Relaxed structures from a DFT study of one Ir atom on free-standing monolayer 1H-WSe2 with a vacancy of one W and three of its Se neighbours (cut from the upper face)

They can include metastable forms and reference structures, such as a clean host or a free molecule. Learned potentials proposed many of the starting structures, and made any amorphous part.

A slab (IrSe51W26, net moment 3 μB), relaxed in r2SCAN+rVV10:
78
Lattice="14.8463 8.5715 0 -14.8463 8.5715 0 0 0 17" pbc="T T F"
Se 0.034 1.806 6.727
Se -1.567 16.175 6.729
Se -1.683 4.74 6.805
Se 1.647 4.724 6.821
Se 9.879 7.623 6.804
Se 11.534 10.46 6.785
Se -3.288 13.318 6.822
Se -4.981 4.736 6.907
Se 4.907 4.717 6.874
Se -10.013 7.57 6.925
Se -6.654 7.594 6.926
Se -3.332 7.606 6.887
Se -0.018 7.627 6.861
Se 3.28 7.618 6.888
Se 6.573 7.618 6.887
Se -11.63 10.318 6.898
Se -8.308 10.439 6.9
Se -4.978 10.457 6.887
Se -1.652 10.499 6.875
Se 1.631 10.51 6.9
Se 4.922 10.501 6.926
Se 8.234 10.482 6.907
Se -6.635 13.309 6.861
Se 0.076 13.449 6.899
Se 3.263 13.422 6.925
Se 6.556 13.334 6.955
W -1.553 2.769 8.39
W 1.515 2.8 8.435
W 11.65 8.496 8.39
W -1.688 14.395 8.436
W 4.874 2.821 8.55
W -3.302 5.671 8.533
W -0.023 5.668 8.481
W 3.26 5.68 8.529
W 6.566 5.694 8.532
W 9.905 5.721 8.481
W -1.668 8.573 8.533
W 1.624 8.573 8.544
W 8.264 8.56 8.533
Ir 14.456 8.775 8.479
W -6.634 11.414 8.544
W -3.31 11.443 8.529
W 9.938 11.382 8.55
W -6.612 5.691 8.596
W -11.681 8.453 8.613
W -8.32 8.552 8.582
W -4.977 8.559 8.563
W 4.925 8.566 8.563
W 6.591 11.416 8.596
W -0.026 11.475 8.551
W 3.26 11.464 8.582
W 4.897 14.292 8.625
W 1.665 14.425 8.614
Se -1.607 4.622 10.127
Se 1.564 4.664 10.149
Se 10.019 7.616 10.127
Se 11.765 10.326 10.107
Se -3.278 13.42 10.149
Se 1.24 16.403 10.085
Se 3.119 1.872 10.175
Se -4.917 4.71 10.226
Se 4.905 4.735 10.201
Se 8.255 4.774 10.175
Se -6.629 7.616 10.24
Se -3.301 7.588 10.201
Se -0.028 7.571 10.175
Se 3.26 7.589 10.206
Se 6.604 7.599 10.201
Se 8.288 10.438 10.225
Se -8.306 10.478 10.216
Se -4.963 10.49 10.206
Se -1.669 10.492 10.202
Se 1.598 10.489 10.217
Se 4.916 10.468 10.24
Se -0.083 13.47 10.176
Se -9.994 7.646 10.272
Se 6.582 13.319 10.27
Se 3.207 13.368 10.273

A slab (IrSe51W26, net moment 3 μB), relaxed in r2SCAN+rVV10:
78
Lattice="14.8463 8.5715 0 -14.8463 8.5715 0 0 0 17" pbc="T T F"
Se 0.046 1.843 6.731
Se -1.57 16.181 6.733
Se -3.311 1.911 6.799
Se -1.678 4.779 6.808
Se 1.662 4.753 6.833
Se 9.87 7.635 6.809
Se -3.285 13.327 6.833
Se 4.931 4.748 6.891
Se -4.974 4.755 6.92
Se 8.225 4.755 6.878
Se -9.975 7.611 6.929
Se -6.631 7.614 6.937
Se -3.322 7.625 6.905
Se -0.006 7.643 6.878
Se 3.293 7.634 6.905
Se 6.582 7.636 6.905
Se -11.595 10.394 6.876
Se -8.281 10.464 6.911
Se -4.965 10.474 6.905
Se -1.647 10.499 6.891
Se 1.644 10.511 6.911
Se 4.937 10.506 6.937
Se 8.241 10.501 6.92
Se 0.047 13.415 6.876
Se 3.268 13.403 6.929
Se -8.282 4.781 6.961
W -1.535 2.825 8.391
W 1.543 2.818 8.428
W 11.634 8.488 8.391
W -1.669 14.397 8.429
Ir -0.481 0.281 8.487
W -3.293 5.69 8.548
W -0.013 5.686 8.496
W 3.274 5.7 8.545
W 9.915 5.739 8.497
W 8.272 8.578 8.548
W -3.3 11.457 8.546
W -4.904 2.831 8.557
W 4.895 2.848 8.555
W -9.955 5.747 8.617
W -6.605 5.714 8.606
W 6.585 5.715 8.552
W -11.625 8.567 8.59
W -8.297 8.57 8.588
W -4.964 8.578 8.582
W -1.657 8.583 8.552
W 1.636 8.586 8.561
W 4.935 8.581 8.581
W -6.618 11.433 8.561
W 6.595 11.435 8.606
W -0.019 11.479 8.556
W 3.276 11.471 8.588
W 1.614 14.354 8.59
Se -13.604 7.853 9.934
Se -3.063 1.768 10.1
Se -1.598 4.648 10.146
Se 10.022 7.631 10.145
Se 3.141 1.918 10.201
Se -4.912 4.726 10.237
Se 1.576 4.673 10.162
Se 4.922 4.755 10.216
Se 8.271 4.791 10.194
Se -3.292 7.603 10.221
Se -0.014 7.584 10.194
Se 3.27 7.602 10.227
Se 6.616 7.621 10.221
Se -8.293 10.495 10.229
Se -4.948 10.509 10.227
Se -1.657 10.502 10.217
Se 1.61 10.506 10.23
Se 8.297 10.462 10.237
Se -3.259 13.441 10.162
Se -0.091 13.464 10.202
Se -8.271 4.775 10.269
Se -6.619 7.634 10.256
Se -9.99 7.675 10.268
Se 4.926 10.486 10.256
Se 3.205 13.385 10.268

A slab (IrSe51W26, net moment 3 μB), relaxed in r2SCAN+rVV10:
78
Lattice="14.8463 8.5715 0 -14.8463 8.5715 0 0 0 17" pbc="T T F"
Se 0.076 1.754 6.731
Se -1.482 16.199 6.735
Se -3.246 1.875 6.801
Se -1.647 4.728 6.801
Se 1.665 4.734 6.81
Se 9.928 7.634 6.801
Se -3.268 13.333 6.81
Se -4.953 4.737 6.892
Se 4.937 4.738 6.871
Se -8.29 4.786 6.935
Se -10.039 7.631 6.949
Se -6.637 7.606 6.911
Se -3.309 7.605 6.875
Se 0.003 7.632 6.855
Se 3.304 7.626 6.881
Se 6.605 7.634 6.876
Se -11.612 10.409 6.887
Se -8.277 10.454 6.884
Se -4.953 10.468 6.881
Se -1.635 10.498 6.871
Se 1.654 10.513 6.884
Se 4.941 10.516 6.911
Se 8.268 10.492 6.892
Se -6.608 13.324 6.856
Se 0.026 13.422 6.886
Se 3.218 13.45 6.948
Ir -14.535 8.392 8.217
W -1.508 2.793 8.388
W 1.518 2.842 8.442
W 11.671 8.485 8.389
W -1.7 14.402 8.442
W -4.878 2.817 8.534
W 4.915 2.837 8.54
W -3.273 5.672 8.522
W 0.008 5.677 8.476
W 3.28 5.688 8.523
W 6.596 5.715 8.525
W -4.954 8.562 8.549
W -1.651 8.573 8.524
W 1.645 8.586 8.536
W 4.954 8.58 8.549
W 8.297 8.57 8.523
W -6.613 11.425 8.536
W -3.287 11.458 8.524
W 0.001 11.468 8.54
W -4.911 14.298 8.477
W -9.954 5.747 8.609
W -6.598 5.701 8.575
W -11.735 8.548 8.61
W -8.298 8.576 8.573
W 6.61 11.435 8.575
W 3.27 11.47 8.572
W 1.576 14.461 8.61
Se -3.046 1.76 10.094
Se -1.574 4.636 10.132
Se 10.044 7.618 10.132
Se 3.155 1.925 10.181
Se -4.899 4.716 10.207
Se 1.587 4.69 10.163
Se -8.259 4.768 10.245
Se 4.936 4.755 10.191
Se 8.278 4.785 10.168
Se -6.61 7.621 10.223
Se -3.282 7.587 10.191
Se -0.005 7.582 10.168
Se 3.288 7.603 10.193
Se 6.634 7.62 10.191
Se -9.989 7.674 10.247
Se -8.274 10.486 10.216
Se -4.94 10.493 10.193
Se -1.649 10.49 10.191
Se 1.628 10.494 10.215
Se 4.941 10.485 10.223
Se 8.313 10.456 10.207
Se -3.268 13.422 10.163
Se -0.088 13.447 10.182
Se 3.206 13.386 10.247
Se -13.433 7.756 10.269
